Relaxed structures from a DFT study of Al(CH2CHCH2)(CH3) adsorbed on Al/Ni-terminated NiAl(110)

They can include metastable forms and reference structures, such as a clean host or a free molecule. Learned potentials proposed many of the starting structures, and made any amorphous part.

A slab (Al33C4H8Ni32), relaxed in rev-vdW-DF2 with the first 32 atoms held:
77
Lattice="9.9787 0 0 -3.3262 9.408 0 0 0 22.5" pbc="T T F"
Ni 0 0 6
Al 2.495 0 6
Ni 4.989 0 6
Al 7.484 0 6
Al -0.832 2.352 6
Ni 1.663 2.352 6
Al 4.158 2.352 6
Ni 6.652 2.352 6
Ni -1.663 4.704 6
Al 0.832 4.704 6
Ni 3.326 4.704 6
Al 5.821 4.704 6
Al -2.495 7.056 6
Ni 0 7.056 6
Al 2.495 7.056 6
Ni 4.989 7.056 6
Al 0.832 1.176 8.037
Ni 3.326 1.176 8.037
Al 5.821 1.176 8.037
Ni 8.316 1.176 8.037
Ni 0 3.528 8.037
Al 2.495 3.528 8.037
Ni 4.989 3.528 8.037
Al 7.484 3.528 8.037
Al -0.832 5.88 8.037
Ni 1.663 5.88 8.037
Al 4.158 5.88 8.037
Ni 6.653 5.88 8.037
Ni -1.663 8.232 8.037
Al 0.832 8.232 8.037
Ni 3.326 8.232 8.037
Al 5.821 8.232 8.037
Ni 1.674 2.367 10.022
Al 4.162 2.351 10.034
Ni -1.656 4.714 10.025
Al 0.83 4.724 10.035
Ni 3.339 4.697 10.035
Al 5.827 4.702 10.05
Al 2.476 7.041 10.022
Ni 4.972 7.042 10.026
Ni -0.012 7.067 10.035
Al 2.49 0.003 10.051
Ni 4.991 0.005 10.056
Al 7.502 0.007 10.106
Ni 9.962 0.023 10.081
Ni 6.648 2.316 10.127
Al 9.131 2.343 10.098
Al 7.474 7.063 10.056
Ni 3.273 8.13 11.931
Ni 3.343 1.224 12.005
Ni 4.942 3.519 11.99
Ni 0.018 3.603 11.951
Ni 1.645 5.904 11.98
Ni 6.641 5.891 11.99
Ni -1.678 8.241 11.975
Al 0.882 1.209 12.103
Al 2.455 3.571 12.128
Al 7.465 3.578 12.094
Al 5.808 8.203 12.11
Al 5.856 1.102 12.192
Ni 8.352 1.185 12.228
Al -0.849 5.904 12.178
Al 4.151 5.856 12.19
Al 0.798 8.244 12.163
Al 4.355 2.256 13.976
C 8.761 0.764 14.231
C 7.632 1.617 14.207
H 7.825 2.675 14.43
H -0.258 1.19 14.541
C 6.235 1.169 14.484
H 5.288 9.135 14.549
H 6.169 0.073 14.583
H 5.928 1.591 15.464
H 2.587 3.185 15.602
C 3.543 2.654 15.722
H 3.347 1.727 16.286
H 4.203 3.288 16.338

A slab (Al33C4H8Ni32), relaxed in rev-vdW-DF2 with the first 32 atoms held:
77
Lattice="9.9787 0 0 -3.3262 9.408 0 0 0 22.5" pbc="T T F"
Ni 0 0 6
Al 2.495 0 6
Ni 4.989 0 6
Al 7.484 0 6
Al -0.832 2.352 6
Ni 1.663 2.352 6
Al 4.158 2.352 6
Ni 6.652 2.352 6
Ni -1.663 4.704 6
Al 0.832 4.704 6
Ni 3.326 4.704 6
Al 5.821 4.704 6
Al -2.495 7.056 6
Ni 0 7.056 6
Al 2.495 7.056 6
Ni 4.989 7.056 6
Al 0.832 1.176 8.037
Ni 3.326 1.176 8.037
Al 5.821 1.176 8.037
Ni 8.316 1.176 8.037
Ni 0 3.528 8.037
Al 2.495 3.528 8.037
Ni 4.989 3.528 8.037
Al 7.484 3.528 8.037
Al -0.832 5.88 8.037
Ni 1.663 5.88 8.037
Al 4.158 5.88 8.037
Ni 6.653 5.88 8.037
Ni -1.663 8.232 8.037
Al 0.832 8.232 8.037
Ni 3.326 8.232 8.037
Al 5.821 8.232 8.037
Ni 1.671 2.348 10.027
Al 9.137 2.365 10.04
Ni -1.661 4.718 10.031
Ni 3.325 4.698 10.039
Al 2.499 7.047 10.044
Ni -0.003 7.058 10.021
Ni 4.996 7.051 10.025
Ni -3.311 9.399 10.028
Al -0.829 9.403 10.037
Ni 4.988 0.025 10.082
Ni 6.634 2.331 10.069
Al 4.155 2.354 10.074
Al 0.833 4.704 10.051
Al 5.823 4.702 10.065
Al -2.491 7.061 10.077
Al 4.157 9.403 10.053
Ni 8.295 1.186 11.946
Ni 3.263 1.154 12.011
Ni 4.981 3.528 11.99
Ni -0.015 3.557 11.97
Ni 1.67 5.857 11.975
Ni 6.65 5.89 11.993
Ni 3.325 8.221 11.956
Ni -1.619 8.287 12.04
Al 0.77 1.224 12.088
Al 7.481 3.551 12.134
Al 0.854 8.186 12.098
Al 5.822 8.238 12.148
Al 2.488 3.511 12.183
Al -0.835 5.904 12.171
Al 4.161 5.879 12.159
Al 5.785 1.176 12.38
Al 2.538 0.146 14.106
H 7.216 1.225 14.577
C 6.129 1.247 14.7
H 2.676 8.545 14.811
H 0.042 0.605 14.893
C 5.467 0.075 15.013
H 5.694 2.212 14.976
C 1.018 0.422 15.366
C 0.788 9.381 15.472
H 1.235 1.272 16.035
H 0.552 8.426 15.964
H -2.411 8.928 15.995
H 3.797 0.827 16.092

A slab (Al33C4H8Ni32), relaxed in rev-vdW-DF2 with the first 32 atoms held:
77
Lattice="9.9787 0 0 -3.3262 9.408 0 0 0 22.5" pbc="T T F"
Ni 0 0 6
Al 2.495 0 6
Ni 4.989 0 6
Al 7.484 0 6
Al -0.832 2.352 6
Ni 1.663 2.352 6
Al 4.158 2.352 6
Ni 6.652 2.352 6
Ni -1.663 4.704 6
Al 0.832 4.704 6
Ni 3.326 4.704 6
Al 5.821 4.704 6
Al -2.495 7.056 6
Ni 0 7.056 6
Al 2.495 7.056 6
Ni 4.989 7.056 6
Al 0.832 1.176 8.037
Ni 3.326 1.176 8.037
Al 5.821 1.176 8.037
Ni 8.316 1.176 8.037
Ni 0 3.528 8.037
Al 2.495 3.528 8.037
Ni 4.989 3.528 8.037
Al 7.484 3.528 8.037
Al -0.832 5.88 8.037
Ni 1.663 5.88 8.037
Al 4.158 5.88 8.037
Ni 6.653 5.88 8.037
Ni -1.663 8.232 8.037
Al 0.832 8.232 8.037
Ni 3.326 8.232 8.037
Al 5.821 8.232 8.037
Ni 0.009 0.008 10.02
Al 2.503 0.015 10.04
Al 7.487 0.002 10.033
Ni 6.651 2.345 10.03
Ni 1.647 2.358 10.042
Al 4.143 2.354 10.046
Ni 3.324 4.701 10.029
Ni 0.001 7.072 10.029
Ni 1.676 9.402 10.034
Al 9.141 2.348 10.07
Al 0.825 4.707 10.062
Al 5.832 4.727 10.109
Ni 8.3 4.7 10.064
Al 7.477 7.027 10.101
Al 2.489 7.055 10.057
Ni 4.989 7.054 10.071
Ni 8.277 1.116 12.041
Ni 3.303 1.185 11.985
Ni -0.024 3.536 11.993
Ni 4.943 3.51 11.972
Ni 1.655 5.891 11.992
Ni -1.607 8.285 11.955
Ni 3.353 8.269 12.011
Al 5.77 1.199 12.12
Al 7.468 3.483 12.121
Al -0.804 5.896 12.103
Al 4.101 5.883 12.12
Al 5.877 8.241 12.055
Al 0.807 1.189 12.179
Al 2.465 3.534 12.173
Ni 6.598 5.884 12.24
Al 0.856 8.245 12.181
Al 4.244 9.243 14.076
C 6.563 5.69 14.408
H 7.505 5.145 14.519
H -2.401 7.559 14.514
C 6.598 7.073 14.608
H 5.679 5.132 14.727
C 5.512 7.911 15.081
H 5.776 1.372 15.202
C 6.616 0.751 15.548
H 4.713 7.323 15.566
H 5.903 8.67 15.782
H 7.313 1.41 16.093
H 6.217 0.018 16.269

A slab (Al33C4H8Ni32), relaxed in rev-vdW-DF2 with the first 32 atoms held:
77
Lattice="9.9787 0 0 -3.3262 9.408 0 0 0 22.5" pbc="T T F"
Ni 0 0 6
Al 2.495 0 6
Ni 4.989 0 6
Al 7.484 0 6
Al -0.832 2.352 6
Ni 1.663 2.352 6
Al 4.158 2.352 6
Ni 6.652 2.352 6
Ni -1.663 4.704 6
Al 0.832 4.704 6
Ni 3.326 4.704 6
Al 5.821 4.704 6
Al -2.495 7.056 6
Ni 0 7.056 6
Al 2.495 7.056 6
Ni 4.989 7.056 6
Al 0.832 1.176 8.037
Ni 3.326 1.176 8.037
Al 5.821 1.176 8.037
Ni 8.316 1.176 8.037
Ni 0 3.528 8.037
Al 2.495 3.528 8.037
Ni 4.989 3.528 8.037
Al 7.484 3.528 8.037
Al -0.832 5.88 8.037
Ni 1.663 5.88 8.037
Al 4.158 5.88 8.037
Ni 6.653 5.88 8.037
Ni -1.663 8.232 8.037
Al 0.832 8.232 8.037
Ni 3.326 8.232 8.037
Al 5.821 8.232 8.037
Al 2.49 0.002 10.035
Ni -1.646 4.718 10.026
Al 0.85 4.719 10.022
Ni 3.338 4.694 10.035
Al 2.496 7.036 10.035
Ni 4.982 7.046 10.025
Ni -0.013 7.063 10.035
Al 7.477 7.058 10.05
Ni 1.652 9.394 10.021
Ni 0.004 0.037 10.127
Al 7.5 0.009 10.098
Ni 1.661 2.347 10.056
Al 4.162 2.349 10.051
Ni 6.669 2.329 10.081
Al 9.129 2.346 10.106
Al 5.83 4.697 10.056
Ni 0.053 3.631 11.93
Ni 3.309 1.128 12.006
Ni 5.003 3.52 11.975
Ni 1.68 5.856 11.98
Ni 6.663 5.869 11.99
Ni -1.617 8.241 11.991
Ni 3.307 8.158 11.951
Al 5.769 1.143 12.102
Al 7.497 3.558 12.11
Al 0.871 8.189 12.128
Al 5.84 8.183 12.094
Al 0.796 1.25 12.193
Ni 8.278 1.169 12.227
Al 2.528 3.516 12.163
Al -0.825 5.904 12.19
Al 4.174 5.856 12.178
Al 2.296 0.095 13.975
C 8.995 0.74 14.205
C 7.867 1.595 14.229
H 5.473 9.09 14.431
C 0.414 1.186 14.48
H 6.907 1.173 14.54
H 8.018 2.633 14.546
H 0.481 2.282 14.578
H 0.723 0.766 15.459
H 0.734 8.58 15.606
C -0.227 9.103 15.726
H 3.286 0.619 16.296
H -0.884 8.459 16.334

A slab (Al33C4H8Ni32), relaxed in rev-vdW-DF2 with the first 32 atoms held:
77
Lattice="9.9787 0 0 -3.3262 9.408 0 0 0 22.5" pbc="T T F"
Ni 0 0 6
Al 2.495 0 6
Ni 4.989 0 6
Al 7.484 0 6
Al -0.832 2.352 6
Ni 1.663 2.352 6
Al 4.158 2.352 6
Ni 6.652 2.352 6
Ni -1.663 4.704 6
Al 0.832 4.704 6
Ni 3.326 4.704 6
Al 5.821 4.704 6
Al -2.495 7.056 6
Ni 0 7.056 6
Al 2.495 7.056 6
Ni 4.989 7.056 6
Al 0.832 1.176 8.037
Ni 3.326 1.176 8.037
Al 5.821 1.176 8.037
Ni 8.316 1.176 8.037
Ni 0 3.528 8.037
Al 2.495 3.528 8.037
Ni 4.989 3.528 8.037
Al 7.484 3.528 8.037
Al -0.832 5.88 8.037
Ni 1.663 5.88 8.037
Al 4.158 5.88 8.037
Ni 6.653 5.88 8.037
Ni -1.663 8.232 8.037
Al 0.832 8.232 8.037
Ni 3.326 8.232 8.037
Al 5.821 8.232 8.037
Ni 0.002 0.005 10.038
Al 4.17 2.339 10.04
Ni 1.657 2.355 10.026
Al 0.83 4.709 10.034
Ni 3.314 4.711 10.025
Ni 0.005 7.051 10.03
Ni 4.982 7.059 10.031
Al 7.478 7.064 10.046
Ni 1.665 9.397 10.035
Al 2.496 -0.001 10.05
Al 7.484 0.003 10.067
Al -0.831 2.348 10.068
Ni 6.672 2.372 10.067
Al 5.822 4.708 10.053
Ni 8.313 4.681 10.072
Al 2.492 7.052 10.076
Ni 5.01 3.515 11.947
Ni 3.342 1.15 11.969
Ni 8.327 1.186 11.992
Ni 0.045 3.554 11.995
Ni 1.62 5.823 12.042
Ni 6.649 5.887 11.959
Ni 3.33 8.226 11.994
Ni -1.668 8.257 11.974
Al 5.832 1.161 12.148
Al 2.552 3.484 12.087
Al -0.862 5.923 12.102
Al 4.144 5.872 12.145
Al 0.838 1.195 12.178
Al 0.836 8.21 12.172
Al 5.819 8.236 12.16
Al 7.519 3.534 12.402
Al 0.805 4.611 14.082
H 6.503 4.841 14.59
C 7.052 3.907 14.73
H 6.443 3.008 14.845
H 3.054 3.444 14.91
H -1.293 6.053 15.157
C 8.317 3.944 15.284
C 2.171 3.926 15.357
C -0.802 5.092 15.358
H 8.743 2.987 15.617
H 1.704 3.194 16.04
H 2.536 4.769 15.972
H -0.188 5.124 16.27
